Relaxed point defects in Hf7ZrO16 (P-1)

Each is one defect in a periodic cell, named by the atoms that it adds and removes. Nearby atoms may have rearranged, and its site needn't be the most stable one. Unless it was free, the lattice is the bulk crystal's, which may come from another functional.

V in place of one Zr atom (Hf56O128VZr7, charge +1), relaxed in r2SCAN:
192
Lattice="10.6818 -8.2092 -0.0072 11.4307 4.288 -7.9529 1.2089 12.1643 7.9469" pbc="T T T"
O 18.442 0.006 -6.851
O 13.098 4.143 -6.844
Hf 19.58 -1.691 -6.244
Zr 14.24 2.407 -6.235
O 16.468 2.02 -6.08
O 11.131 6.175 -6.063
O 19.897 -3.77 -5.858
O 14.536 0.305 -5.864
Hf 16.747 -0.075 -5.704
Hf 11.407 4.057 -5.692
O 17.887 -1.76 -5.084
O 12.523 2.349 -5.077
O 17.205 -4.496 -4.852
O 11.848 -0.409 -4.858
O 20.356 -0.371 -4.881
O 15.028 3.718 -4.859
Hf 13.786 -1.073 -4.254
Hf 16.96 3.054 -4.263
Hf 8.46 3.05 -4.24
Hf 11.597 7.16 -4.233
O 14.732 -3.098 -4.096
O 9.406 0.995 -4.073
O 17.898 1.013 -4.098
O 12.556 5.124 -4.09
O 15.88 -0.808 -3.869
O 10.539 3.305 -3.86
O 19.111 3.263 -3.935
O 13.679 7.444 -3.904
Hf 16.829 -2.836 -3.709
Hf 19.979 1.238 -3.704
Hf 11.484 1.251 -3.707
Hf 14.647 5.382 -3.725
O 13.42 0.597 -3.118
O 8.089 4.714 -3.095
O 16.597 4.717 -3.116
O 11.23 8.827 -3.11
O 7.415 1.97 -2.864
O 15.908 1.972 -2.892
O 10.558 6.086 -2.875
O 19.062 6.063 -2.9
O 13.734 10.203 -2.889
O 12.744 -2.118 -2.843
Hf 13.865 -3.827 -2.265
Hf 8.528 0.259 -2.251
Hf 17.022 0.273 -2.264
Hf 11.692 4.374 -2.263
Hf 20.193 4.391 -2.263
Hf 14.852 8.49 -2.264
O 10.769 -0.138 -2.068
O 5.399 4.011 -2.094
O 13.898 4.004 -2.108
O 8.576 8.107 -2.128
O 17.063 8.096 -2.111
O 11.724 12.234 -2.116
O 14.145 -5.918 -1.881
O 8.812 -1.81 -1.887
O 17.334 -1.802 -1.881
O 11.963 2.283 -1.868
O 20.473 2.307 -1.895
O 15.136 6.405 -1.905
Hf 11.017 -2.228 -1.7
Zr 5.682 1.899 -1.726
Zr 14.194 1.895 -1.735
Hf 8.852 6.004 -1.719
Hf 17.356 6.011 -1.736
Zr 12.02 10.129 -1.726
O 12.166 -3.912 -1.128
O 6.824 0.181 -1.103
O 15.336 0.182 -1.104
O 9.988 4.294 -1.115
O 18.491 4.302 -1.134
O 13.154 8.402 -1.122
O 11.467 -6.613 -0.881
O 6.116 -2.541 -0.878
O 14.627 -2.543 -0.87
O 17.802 1.571 -0.898
O 12.45 5.672 -0.883
O 20.957 5.687 -0.892
O 15.614 9.786 -0.892
O 9.291 1.516 -0.837
Hf 8.066 -3.206 -0.274
Hf 2.71 0.934 -0.26
Hf 11.248 0.889 -0.259
Hf 5.895 5.021 -0.266
Hf 14.389 5.02 -0.277
Hf 9.056 9.134 -0.273
Hf 17.552 9.13 -0.28
Hf 12.21 13.244 -0.261
O 9.01 -5.245 -0.103
O 3.671 -1.129 -0.134
O 6.842 2.981 -0.094
O 15.337 2.982 -0.104
O 10.002 7.095 -0.138
O 18.509 7.093 -0.142
O 13.162 11.21 -0.104
O 12.13 -1.202 0.047
O 10.122 -2.972 0.059
O 13.317 1.11 0.109
O 4.806 1.159 0.133
O 7.986 5.258 0.094
O 16.484 5.262 0.071
O 11.144 9.375 0.118
O 19.64 9.379 0.122
O 14.297 13.491 0.078
Hf 11.091 -4.916 0.266
Hf 5.758 -0.884 0.264
Hf 14.266 -0.898 0.29
Hf 8.934 3.217 0.257
Hf 17.433 3.231 0.252
Hf 12.095 7.339 0.26
Hf 20.597 7.352 0.264
Hf 15.252 11.449 0.258
O 7.714 -1.544 0.883
O 10.865 2.54 0.884
O 2.324 2.611 0.912
O 5.529 6.679 0.891
O 14.031 6.679 0.87
O 8.695 10.794 0.868
O 17.193 10.799 0.858
O 11.856 14.908 0.878
O 10.226 -0.262 1.13
O 4.837 3.943 1.104
O 13.326 3.927 1.089
O 7.992 8.062 1.093
O 16.491 8.067 1.093
O 11.157 12.163 1.101
Hf 5.958 2.236 1.717
Hf 14.476 2.242 1.71
Zr 9.14 6.344 1.719
Zr 17.638 6.355 1.716
Hf 12.291 10.46 1.714
V 11.296 -1.767 1.819
O 8.191 1.823 1.866
O 2.901 5.989 1.907
O 11.357 5.954 1.868
O 6.002 10.061 1.868
O 14.499 10.066 1.868
O 9.186 14.178 1.882
O 11.602 -3.729 2.038
O 6.266 0.147 2.098
O 14.768 0.163 2.106
O 9.433 4.227 2.086
O 17.927 4.25 2.081
O 12.586 8.37 2.09
Hf 8.472 -0.235 2.229
Hf 3.137 3.907 2.243
Hf 11.64 3.865 2.246
Hf 14.794 7.983 2.246
Hf 6.306 7.984 2.25
Hf 9.46 12.085 2.255
O 9.757 -1.97 2.768
O 12.748 2.129 2.835
O 4.263 2.182 2.867
O 7.426 6.28 2.876
O 15.918 6.283 2.866
O 10.589 10.392 2.863
O 12.005 -0.676 3.005
O 6.752 3.525 3.08
O 15.225 3.534 3.087
O 9.911 7.663 3.092
Hf 8.68 2.867 3.692
Hf 3.402 6.967 3.707
Hf 11.846 7.002 3.695
Hf 6.494 11.09 3.693
O 9.643 0.816 3.832
O 12.786 4.939 3.848
O 4.302 4.939 3.865
O 7.439 9.059 3.858
O 10.773 3.123 4.086
O 5.437 7.233 4.088
O 13.923 7.249 4.078
O 8.583 11.353 4.082
Hf 6.385 5.182 4.241
Hf 14.865 5.205 4.239
Hf 9.535 9.323 4.242
Hf 11.698 1.142 4.265
O 8.312 4.519 4.842
O 2.934 8.641 4.807
O 11.473 8.663 4.849
O 6.119 12.748 4.841
O 10.793 5.911 5.06
O 5.429 10.009 5.063
Hf 11.924 4.241 5.702
Hf 6.574 8.325 5.693
O 8.781 7.951 5.842
O 3.434 12.045 5.865
O 12.21 2.135 6.052
O 6.861 6.227 6.063
Zr 9.08 5.847 6.222
Hf 3.736 9.943 6.213
O 10.226 4.128 6.843
O 4.857 8.238 6.818

V in place of one Zr atom (Hf56O128VZr7, charge -1, atomic moments summing to 1.9 μB), relaxed in r2SCAN:
192
Lattice="10.6818 -8.2092 -0.0072 11.4307 4.288 -7.9529 1.2089 12.1643 7.9469" pbc="T T T"
O 18.449 0.002 -6.85
O 13.098 4.122 -6.849
Hf 19.587 -1.697 -6.24
Zr 14.247 2.406 -6.229
O 16.47 2.014 -6.079
O 11.112 6.118 -6.079
O 19.877 -3.787 -5.858
O 14.54 0.297 -5.859
Hf 16.757 -0.073 -5.697
Hf 11.405 4.041 -5.695
O 17.883 -1.77 -5.087
O 12.529 2.339 -5.073
O 17.201 -4.502 -4.853
O 11.852 -0.409 -4.864
O 20.35 -0.406 -4.868
O 15.023 3.717 -4.853
Hf 13.786 -1.076 -4.251
Hf 16.968 3.057 -4.258
Hf 11.618 7.164 -4.268
Hf 8.458 3.047 -4.245
O 14.738 -3.104 -4.098
O 9.399 0.997 -4.091
O 17.905 1.009 -4.1
O 12.558 5.117 -4.097
O 15.88 -0.811 -3.869
O 10.536 3.298 -3.863
O 19.049 3.306 -3.874
O 13.701 7.41 -3.858
Hf 16.829 -2.838 -3.705
Hf 11.479 1.249 -3.703
Hf 20.007 1.273 -3.744
Hf 14.65 5.382 -3.711
O 13.416 0.585 -3.112
O 8.085 4.705 -3.095
O 16.588 4.713 -3.1
O 11.227 8.793 -3.09
O 12.732 -2.146 -2.877
O 7.411 1.96 -2.875
O 15.908 1.968 -2.888
O 10.555 6.071 -2.881
O 19.051 6.084 -2.876
O 13.726 10.18 -2.867
Hf 13.863 -3.835 -2.262
Hf 8.535 0.259 -2.255
Hf 17.028 0.268 -2.262
Hf 11.683 4.382 -2.261
Hf 20.186 4.387 -2.267
Hf 14.849 8.487 -2.265
O 10.739 -0.125 -2.104
O 5.398 3.996 -2.101
O 13.897 4.008 -2.103
O 8.553 8.091 -2.101
O 17.055 8.102 -2.11
O 11.711 12.223 -2.095
O 14.148 -5.929 -1.891
O 8.824 -1.82 -1.871
O 17.323 -1.816 -1.887
O 11.97 2.287 -1.886
O 20.466 2.298 -1.89
O 15.144 6.403 -1.88
Hf 11.04 -2.209 -1.685
Zr 5.687 1.892 -1.722
Zr 14.191 1.893 -1.731
Hf 8.857 6.006 -1.727
Hf 17.352 6.011 -1.729
Zr 12.006 10.117 -1.733
O 12.172 -3.92 -1.119
O 6.835 0.173 -1.107
O 15.33 0.179 -1.107
O 9.987 4.297 -1.109
O 18.487 4.312 -1.113
O 13.158 8.4 -1.1
O 11.471 -6.649 -0.885
O 6.13 -2.554 -0.88
O 14.634 -2.541 -0.891
O 9.295 1.543 -0.867
O 17.793 1.573 -0.892
O 12.45 5.674 -0.879
O 20.947 5.682 -0.882
O 15.615 9.787 -0.888
Hf 8.085 -3.205 -0.263
Hf 2.719 0.907 -0.27
Hf 11.238 0.876 -0.254
Hf 5.885 5.013 -0.262
Hf 14.39 5.018 -0.274
Hf 9.048 9.119 -0.281
Hf 17.55 9.134 -0.28
Hf 12.212 13.243 -0.277
O 9.024 -5.239 -0.1
O 3.679 -1.136 -0.129
O 12.173 -1.141 -0.147
O 6.843 2.975 -0.097
O 15.343 2.986 -0.105
O 10.004 7.089 -0.131
O 18.501 7.099 -0.136
O 13.162 11.206 -0.1
O 10.165 -2.965 0.103
O 4.819 1.143 0.123
O 13.319 1.151 0.125
O 7.982 5.255 0.091
O 16.482 5.264 0.092
O 11.14 9.37 0.124
O 19.64 9.378 0.116
O 14.3 13.483 0.092
Hf 11.117 -4.952 0.286
Hf 5.774 -0.889 0.269
Hf 14.231 -0.897 0.278
Hf 8.935 3.214 0.267
Hf 17.434 3.229 0.256
Hf 12.092 7.335 0.267
Hf 20.595 7.346 0.258
Hf 15.253 11.449 0.257
O 7.713 -1.545 0.876
O 2.374 2.569 0.872
O 10.875 2.563 0.877
O 5.521 6.666 0.887
O 14.03 6.679 0.88
O 8.693 10.785 0.871
O 17.194 10.796 0.868
O 11.849 14.9 0.88
O 10.216 -0.179 1.126
O 4.826 3.927 1.096
O 13.337 3.94 1.096
O 7.984 8.057 1.097
O 16.489 8.067 1.094
O 11.157 12.157 1.098
V 11.285 -1.852 1.682
Hf 5.965 2.228 1.719
Hf 14.471 2.237 1.71
Zr 9.132 6.342 1.719
Zr 17.636 6.35 1.717
Hf 12.291 10.458 1.714
O 8.191 1.831 1.875
O 2.849 5.951 1.851
O 11.358 5.956 1.878
O 6.002 10.056 1.874
O 14.502 10.065 1.868
O 9.177 14.171 1.877
O 11.613 -3.97 2.104
O 6.267 0.14 2.096
O 14.765 0.155 2.087
O 9.426 4.238 2.092
O 17.931 4.243 2.089
O 12.587 8.37 2.095
Hf 8.525 -0.271 2.25
Hf 14.793 7.983 2.249
Hf 3.113 3.883 2.25
Hf 11.639 3.86 2.252
Hf 6.279 7.967 2.254
Hf 9.462 12.078 2.251
O 9.637 -1.951 2.86
O 4.265 2.165 2.866
O 12.778 2.175 2.865
O 7.417 6.275 2.874
O 15.92 6.284 2.87
O 10.593 10.388 2.868
O 12.077 -0.583 3.087
O 6.737 3.529 3.085
O 15.243 3.539 3.08
O 9.908 7.659 3.099
Hf 8.679 2.862 3.693
Hf 3.292 6.974 3.674
Hf 11.845 7 3.708
Hf 6.496 11.08 3.698
O 9.621 0.837 3.865
O 4.275 4.933 3.85
O 12.789 4.946 3.855
O 7.444 9.054 3.859
O 10.768 3.127 4.075
O 5.414 7.232 4.08
O 13.928 7.245 4.078
O 8.592 11.345 4.085
Hf 11.721 1.056 4.207
Hf 6.356 5.192 4.235
Hf 14.866 5.194 4.236
Hf 9.542 9.315 4.251
O 8.298 4.527 4.839
O 2.969 8.638 4.849
O 6.126 12.743 4.841
O 11.473 8.654 4.861
O 10.791 5.902 5.061
O 5.434 10.01 5.071
Hf 11.923 4.205 5.688
Hf 6.567 8.317 5.685
O 8.786 7.945 5.847
O 3.446 12.029 5.845
O 12.211 2.121 6.062
O 6.852 6.228 6.064
Zr 9.078 5.84 6.216
Hf 3.73 9.938 6.222
O 10.223 4.12 6.839
O 4.873 8.243 6.84

V in place of one Zr atom (Hf56O128VZr7, atomic moments summing to 0.9 μB), relaxed in r2SCAN:
192
Lattice="10.6818 -8.2092 -0.0072 11.4307 4.288 -7.9529 1.2089 12.1643 7.9469" pbc="T T T"
O 18.447 0.005 -6.849
O 13.096 4.127 -6.847
Hf 19.582 -1.696 -6.241
Zr 14.245 2.406 -6.233
O 16.47 2.017 -6.079
O 11.115 6.135 -6.072
O 19.883 -3.783 -5.859
O 14.538 0.299 -5.861
Hf 16.753 -0.074 -5.7
Hf 11.405 4.045 -5.693
O 17.881 -1.769 -5.086
O 12.528 2.343 -5.073
O 17.202 -4.5 -4.852
O 11.85 -0.407 -4.861
O 20.346 -0.403 -4.865
O 15.027 3.718 -4.856
Hf 13.786 -1.074 -4.25
Hf 16.966 3.054 -4.26
Hf 11.617 7.167 -4.263
Hf 8.459 3.049 -4.242
O 14.732 -3.1 -4.096
O 9.402 0.995 -4.082
O 17.907 1.01 -4.1
O 12.559 5.122 -4.097
O 15.881 -0.809 -3.868
O 10.538 3.302 -3.861
O 19.086 3.284 -3.909
O 13.698 7.418 -3.868
Hf 16.827 -2.839 -3.705
Hf 11.481 1.251 -3.705
Hf 20.003 1.252 -3.734
Hf 14.65 5.38 -3.715
O 13.418 0.591 -3.112
O 8.086 4.709 -3.094
O 16.595 4.712 -3.106
O 11.228 8.805 -3.098
O 12.737 -2.128 -2.855
O 7.413 1.963 -2.87
O 15.91 1.969 -2.892
O 10.559 6.078 -2.879
O 19.053 6.073 -2.888
O 13.725 10.193 -2.884
Hf 13.861 -3.829 -2.259
Hf 8.531 0.259 -2.251
Hf 17.029 0.271 -2.265
Hf 11.687 4.383 -2.263
Hf 20.189 4.388 -2.266
Hf 14.849 8.487 -2.266
O 10.754 -0.127 -2.083
O 5.396 4.002 -2.095
O 13.898 4.008 -2.107
O 8.564 8.098 -2.115
O 17.057 8.099 -2.112
O 11.72 12.227 -2.114
O 14.144 -5.925 -1.886
O 8.818 -1.816 -1.875
O 17.328 -1.809 -1.883
O 11.967 2.287 -1.877
O 20.469 2.302 -1.896
O 15.144 6.404 -1.887
Hf 11.03 -2.215 -1.681
Zr 5.686 1.895 -1.723
Zr 14.195 1.897 -1.733
Hf 8.859 6.006 -1.726
Hf 17.353 6.011 -1.73
Zr 12.011 10.122 -1.729
O 12.168 -3.912 -1.115
O 6.831 0.177 -1.103
O 15.336 0.182 -1.105
O 9.988 4.297 -1.109
O 18.49 4.308 -1.123
O 13.156 8.403 -1.108
O 11.467 -6.634 -0.881
O 6.125 -2.548 -0.879
O 14.631 -2.54 -0.878
O 17.797 1.572 -0.895
O 12.451 5.675 -0.88
O 20.953 5.683 -0.89
O 15.614 9.788 -0.892
O 9.292 1.53 -0.849
Hf 8.081 -3.2 -0.262
Hf 2.712 0.917 -0.265
Hf 11.245 0.895 -0.258
Hf 5.889 5.015 -0.262
Hf 14.39 5.019 -0.275
Hf 9.051 9.126 -0.279
Hf 17.55 9.133 -0.28
Hf 12.209 13.241 -0.272
O 9.018 -5.233 -0.1
O 3.674 -1.135 -0.134
O 6.841 2.979 -0.093
O 15.342 2.984 -0.102
O 10.003 7.093 -0.134
O 18.504 7.097 -0.139
O 13.16 11.207 -0.103
O 12.143 -1.154 -0.037
O 10.152 -2.951 0.104
O 4.812 1.149 0.128
O 13.319 1.138 0.115
O 7.984 5.256 0.093
O 16.483 5.262 0.084
O 11.141 9.372 0.122
O 19.64 9.379 0.119
O 14.297 13.486 0.082
Hf 11.107 -4.928 0.292
Hf 5.765 -0.887 0.267
Hf 14.249 -0.894 0.282
Hf 8.933 3.217 0.265
Hf 17.435 3.23 0.254
Hf 12.093 7.337 0.266
Hf 20.594 7.346 0.26
Hf 15.251 11.449 0.257
O 7.714 -1.538 0.884
O 2.353 2.582 0.893
O 10.869 2.556 0.883
O 5.519 6.668 0.894
O 14.03 6.678 0.877
O 8.694 10.788 0.871
O 17.193 10.798 0.863
O 11.851 14.901 0.878
O 10.224 -0.204 1.146
O 4.827 3.936 1.102
O 13.332 3.932 1.095
O 7.985 8.059 1.094
O 16.489 8.067 1.092
O 11.155 12.159 1.098
Hf 5.958 2.233 1.719
Hf 14.474 2.237 1.71
Zr 9.136 6.345 1.72
Zr 17.636 6.351 1.717
Hf 12.29 10.46 1.715
V 11.286 -1.762 1.767
O 8.19 1.825 1.871
O 2.847 5.965 1.882
O 11.358 5.954 1.874
O 6.001 10.058 1.871
O 14.5 10.066 1.869
O 9.18 14.173 1.879
O 11.594 -3.892 2.106
O 6.266 0.143 2.097
O 14.763 0.156 2.097
O 9.43 4.234 2.092
O 17.929 4.243 2.088
O 12.587 8.372 2.094
Hf 8.494 -0.251 2.244
Hf 14.794 7.983 2.249
Hf 3.112 3.891 2.251
Hf 11.64 3.863 2.252
Hf 6.292 7.975 2.253
Hf 9.461 12.08 2.253
O 9.688 -1.979 2.798
O 12.763 2.147 2.851
O 4.263 2.171 2.869
O 7.421 6.279 2.876
O 15.919 6.284 2.871
O 10.592 10.391 2.868
O 12.051 -0.619 3.021
O 6.744 3.528 3.084
O 15.234 3.534 3.083
O 9.91 7.662 3.098
Hf 8.677 2.863 3.691
Hf 3.348 6.964 3.685
Hf 11.844 7.003 3.703
Hf 6.496 11.085 3.697
O 9.632 0.827 3.851
O 4.286 4.941 3.855
O 12.786 4.944 3.853
O 7.44 9.056 3.859
O 10.77 3.118 4.082
O 5.42 7.233 4.083
O 13.925 7.247 4.081
O 8.589 11.348 4.087
Hf 11.703 1.105 4.233
Hf 6.369 5.188 4.239
Hf 14.865 5.196 4.237
Hf 9.538 9.319 4.248
O 8.304 4.521 4.84
O 2.942 8.635 4.821
O 6.121 12.743 4.844
O 11.472 8.658 4.863
O 10.791 5.904 5.061
O 5.429 10.008 5.065
Hf 11.923 4.222 5.699
Hf 6.571 8.321 5.69
O 8.785 7.95 5.849
O 3.437 12.035 5.853
O 12.207 2.122 6.049
O 6.854 6.229 6.063
Zr 9.076 5.844 6.219
Hf 3.73 9.937 6.213
O 10.224 4.125 6.842
O 4.864 8.241 6.828

V in place of one Zr atom (Hf28O64VZr3, charge +1), loosely relaxed in HSE06:
96
Lattice="5.1109 -3.9382 -7.9499 -6.3198 -8.2262 0.003 -5.5709 4.271 -7.9427" pbc="T T T"
O -1.187 -1.16 -15.067
O -4.452 -5.232 -15.003
O -7.044 -5.964 -13.981
O -3.613 -1.912 -13.947
Hf -3.613 -3.967 -13.653
Hf -0.454 0.108 -13.644
O -2.535 -5.72 -13.061
O 0.624 -1.626 -13.049
Hf -3.336 -0.954 -12.161
Hf -6.63 -5.03 -12.139
O -5.663 -7.065 -12.003
O -4.557 -4.722 -11.892
O -2.448 -2.987 -11.936
O -1.319 -0.669 -11.805
Hf -3.567 -6.791 -11.687
Hf -0.368 -2.725 -11.64
O -1.617 -7.441 -11.096
O 1.552 -3.359 -11.081
O -6.984 -3.319 -11.086
O -3.84 0.764 -11.125
O -7.65 -6.098 -10.797
O -4.452 -1.967 -10.791
Hf -6.515 -7.827 -10.195
Hf -3.366 -3.704 -10.178
O -4.327 -8.19 -10.031
O -1.094 -4.123 -9.962
O -9.644 -4.049 -10.035
O -6.476 0.061 -10.047
O -3.104 -5.769 -9.894
O 0.084 -1.696 -9.808
Hf -0.886 -6.21 -9.667
Zr -6.191 -2.054 -9.671
Zr 2.301 -2.082 -9.652
Hf -3.047 2.037 -9.679
O 0.258 -7.891 -9.115
O -5.107 -3.796 -9.092
O 3.425 -3.793 -9.067
O -1.952 0.308 -9.116
O -5.801 -6.531 -8.805
O -2.608 -2.472 -8.761
Hf -3.86 -7.183 -8.224
Hf -0.649 -3.093 -8.181
Hf -9.177 -3 -8.189
Hf -5.992 1.068 -8.198
O -8.23 -5.09 -8.075
O -2.908 -9.255 -8.022
O -1.815 -6.985 -7.972
O -5.044 -0.984 -8.038
O -3.902 1.305 -7.872
O 0.209 -5.205 -7.794
O 1.418 -2.888 -7.826
O -7.08 -2.796 -7.825
Hf -0.803 -8.87 -7.689
Hf -6.143 -4.849 -7.689
Hf -2.954 -0.75 -7.692
Hf 2.389 -4.871 -7.612
O -4.191 -5.484 -7.1
O -1.025 -1.398 -7.092
O -4.879 -8.247 -6.817
O -1.703 -4.193 -6.787
O -10.182 -4.076 -6.8
O -7.008 -0.011 -6.82
Hf -3.734 -9.937 -6.217
Zr -9.08 -5.843 -6.229
Hf -5.927 -1.724 -6.226
O -6.87 -6.235 -6.063
V -0.695 -5.704 -6.111
O -3.719 -2.139 -6.063
O -0.255 -7.538 -5.986
O -5.636 -3.825 -5.859
O -2.464 0.264 -5.871
O 2.938 -3.762 -5.835
Hf -3.466 -4.196 -5.712
Hf -0.264 -0.109 -5.696
O -2.217 -5.934 -5.214
O 0.829 -1.858 -5.136
O 0.105 -4.732 -4.944
O -2.99 -8.642 -4.829
O -8.308 -4.554 -4.829
O -5.15 -0.46 -4.825
Hf -6.385 -5.201 -4.249
Hf -3.221 -1.103 -4.244
O -5.446 -7.256 -4.076
O -2.261 -3.152 -4.098
O -4.238 -4.996 -3.925
O -1.12 -0.855 -3.863
Hf -3.367 -7.009 -3.668
Hf -0.192 -2.825 -3.68
O -7.409 -6.262 -2.845
O -4.237 -2.151 -2.829
Hf -6.31 -7.942 -2.221
Hf -3.13 -3.839 -2.244
O -2.848 -5.927 -1.883
O 0.341 -1.823 -1.916
O -5.536 -6.647 -0.852
O -2.372 -2.583 -0.838

V in place of one Zr atom (Hf28O64VZr3, atomic moments summing to 0.9 μB), loosely relaxed in HSE06:
96
Lattice="5.1109 -3.9382 -7.9499 -6.3198 -8.2262 0.003 -5.5709 4.271 -7.9427" pbc="T T T"
O -4.424 -5.3 -15.016
O -1.254 -1.214 -15.015
O -7.096 -6.044 -14.004
O -3.934 -1.93 -14.002
Hf -3.667 -4.009 -13.64
Hf -0.484 0.085 -13.64
O -2.528 -5.731 -13.039
O 0.631 -1.622 -13.034
Hf -6.599 -5.014 -12.2
Hf -3.432 -0.933 -12.202
O -5.657 -7.062 -12.025
O -2.493 -2.958 -12.018
O -4.513 -4.767 -11.814
O -1.353 -0.665 -11.819
Hf -3.554 -6.805 -11.651
Hf -0.402 -2.708 -11.651
O -1.614 -7.456 -11.052
O -6.98 -3.364 -11.051
O 1.532 -3.355 -11.07
O -3.83 0.751 -11.088
O -7.652 -6.104 -10.809
O -4.469 -1.981 -10.795
Hf -6.525 -7.797 -10.201
Hf -3.363 -3.697 -10.195
O -4.314 -8.177 -10.036
O -9.655 -4.077 -10.041
O -1.137 -4.087 -10.021
O -6.491 0.045 -10.042
O -3.068 -5.778 -9.83
O 0.079 -1.673 -9.83
Zr -6.2 -2.064 -9.667
Zr 2.307 -2.063 -9.675
Hf -3.043 2.041 -9.683
Hf -0.861 -6.181 -9.629
O 0.268 -7.885 -9.082
O -5.073 -3.787 -9.066
O 3.43 -3.782 -9.062
O -1.928 0.328 -9.085
O -5.767 -6.52 -8.805
O -2.603 -2.446 -8.775
Hf -3.812 -7.164 -8.207
Hf -0.649 -3.068 -8.203
Hf -9.182 -3.038 -8.213
Hf -6.005 1.059 -8.203
O -8.219 -5.092 -8.069
O -2.877 -9.195 -8.034
O 0.25 -5.12 -7.97
O -5.055 -0.978 -8.03
O -1.736 -6.916 -7.853
O -3.908 1.301 -7.864
O -7.075 -2.809 -7.827
O 1.43 -2.825 -7.837
Hf -0.782 -8.888 -7.652
Hf 2.363 -4.854 -7.659
Hf -6.123 -4.845 -7.677
Hf -2.958 -0.742 -7.682
O -4.175 -5.489 -7.077
O -1.019 -1.388 -7.083
O -4.868 -8.241 -6.825
O -1.65 -4.165 -6.782
O -10.212 -4.114 -6.825
O -7.054 -0.015 -6.826
Hf -3.737 -9.942 -6.23
Zr -9.082 -5.835 -6.225
V -0.605 -5.71 -6.167
Hf -5.937 -1.723 -6.22
O -6.859 -6.228 -6.062
O -3.703 -2.132 -6.062
O -5.627 -3.818 -5.852
O 2.88 -3.802 -5.855
O -2.462 0.277 -5.865
O -0.295 -7.848 -5.848
Hf -3.395 -4.214 -5.702
Hf -0.25 -0.097 -5.692
O -2.203 -5.94 -5.159
O 0.859 -1.816 -5.111
O 0.158 -4.594 -4.913
O -2.984 -8.66 -4.84
O -8.299 -4.541 -4.831
O -5.151 -0.442 -4.842
Hf -6.363 -5.185 -4.246
Hf -3.222 -1.096 -4.243
O -5.422 -7.235 -4.081
O -2.267 -3.129 -4.083
O -4.234 -4.967 -3.909
O -1.119 -0.842 -3.873
Hf -3.316 -6.99 -3.724
Hf -0.183 -2.852 -3.709
O -7.407 -6.272 -2.866
O -4.252 -2.15 -2.836
Hf -6.29 -7.955 -2.238
Hf -3.136 -3.849 -2.25
O -2.849 -5.942 -1.892
O 0.325 -1.833 -1.903
O -5.535 -6.664 -0.859
O -2.371 -2.573 -0.861

V in place of one Zr atom (Hf28O64VZr3, charge -1, atomic moments summing to 1.9 μB), relaxed in HSE06:
96
Lattice="5.1109 -3.9382 -7.9499 -6.3198 -8.2262 0.003 -5.5709 4.271 -7.9427" pbc="T T T"
O -4.404 -5.315 -15.034
O -1.255 -1.215 -15.018
O -7.101 -6.063 -14.006
O -3.935 -1.939 -14.031
Hf -3.664 -4.014 -13.642
Hf -0.497 0.076 -13.639
O -2.523 -5.735 -13.038
O 0.631 -1.623 -13.032
Hf -6.594 -5.018 -12.204
Hf -3.488 -0.918 -12.216
O -5.654 -7.062 -12.025
O -2.508 -2.957 -12.033
O -4.503 -4.775 -11.801
O -1.358 -0.663 -11.82
Hf -0.417 -2.701 -11.652
Hf -3.551 -6.803 -11.645
O 1.524 -3.355 -11.068
O -3.807 0.755 -11.056
O -1.62 -7.457 -11.044
O -6.979 -3.377 -11.04
O -7.653 -6.106 -10.808
O -4.472 -1.991 -10.785
Hf -6.53 -7.797 -10.202
Hf -3.361 -3.692 -10.198
O -4.312 -8.175 -10.034
O -9.662 -4.092 -10.032
O -1.159 -4.073 -10.044
O -6.499 0.039 -10.027
O -3.062 -5.779 -9.82
O 0.081 -1.667 -9.837
Zr -6.203 -2.067 -9.668
Zr 2.304 -2.066 -9.675
Hf -3.042 2.045 -9.672
Hf -0.848 -6.164 -9.629
O 0.271 -7.882 -9.074
O -5.066 -3.786 -9.058
O 3.426 -3.781 -9.065
O -1.915 0.338 -9.066
O -5.761 -6.518 -8.807
O -2.599 -2.422 -8.793
Hf -3.807 -7.163 -8.205
Hf -9.18 -3.051 -8.219
Hf -0.66 -3.078 -8.197
Hf -6.006 1.064 -8.208
O -8.212 -5.091 -8.06
O 0.279 -5.092 -8.079
O -2.872 -9.195 -8.036
O -5.05 -0.978 -8.031
O -3.908 1.301 -7.855
O -1.723 -6.924 -7.847
O -7.071 -2.812 -7.829
O 1.429 -2.807 -7.828
Hf -0.773 -8.91 -7.655
Hf 2.344 -4.853 -7.665
Hf -6.114 -4.844 -7.672
Hf -2.953 -0.74 -7.676
O -4.177 -5.492 -7.076
O -1.014 -1.38 -7.078
O -4.864 -8.236 -6.827
O -10.216 -4.119 -6.824
O -1.666 -4.128 -6.804
O -7.054 -0.021 -6.833
V -0.616 -5.796 -6.252
Hf -3.736 -9.94 -6.229
Zr -9.081 -5.832 -6.221
Hf -5.928 -1.722 -6.221
O -6.857 -6.225 -6.057
O -3.702 -2.121 -6.06
O -5.627 -3.816 -5.852
O 2.876 -3.8 -5.862
O -2.463 0.285 -5.86
O -0.272 -7.929 -5.843
Hf -3.366 -4.228 -5.694
Hf -0.248 -0.095 -5.688
O -2.267 -5.912 -5.093
O 0.878 -1.786 -5.092
O -2.972 -8.658 -4.846
O -8.304 -4.537 -4.829
O 0.186 -4.547 -4.84
O -5.155 -0.433 -4.845
Hf -6.36 -5.181 -4.239
Hf -3.22 -1.094 -4.245
O -5.422 -7.229 -4.078
O -2.27 -3.116 -4.073
O -4.269 -4.941 -3.877
O -1.122 -0.828 -3.877
Hf -3.312 -6.971 -3.733
Hf -0.166 -2.897 -3.732
O -7.411 -6.273 -2.866
O -4.26 -2.154 -2.852
Hf -3.138 -3.85 -2.254
Hf -6.293 -7.972 -2.246
O -2.852 -5.946 -1.89
O 0.324 -1.838 -1.889
O -5.536 -6.676 -0.863
O -2.371 -2.569 -0.869
